Relaxed structures: P-6m2 TaN(10-10) on Fm-3m MgO(100)

1 cell of TaN(10-10) on 1 of MgO(100), with [1-210] along [011]; the film is strained by +2.7% and +1.0% in the plane and −0.5% along its normal. The learned potential PET-MAD placed the film on the substrate, for up to three pairs of terminations. DFT then relaxed up to 6 Å on each side of the interface, with the rest of the substrate held and the rest of the film rigid, and the same atoms of each slab alone.

The strained slab of P-6m2 TaN(10-10) alone (5 N and 5 Ta atoms), relaxed in r2SCAN+rVV10:
10
Lattice="2.9591 0 0 0 2.9591 0 0 0 24" pbc="T T F"
N 0.007 0.002 6.671
Ta 1.487 1.483 7.255
N 1.486 0.002 9.013
Ta 0.007 1.482 9.838
N 0.008 0.002 11.523
Ta 1.484 1.482 12.363
N 1.482 0.001 14.036
Ta 0.003 1.481 14.884
N 0.004 0.003 16.569
Ta 1.484 1.483 17.352
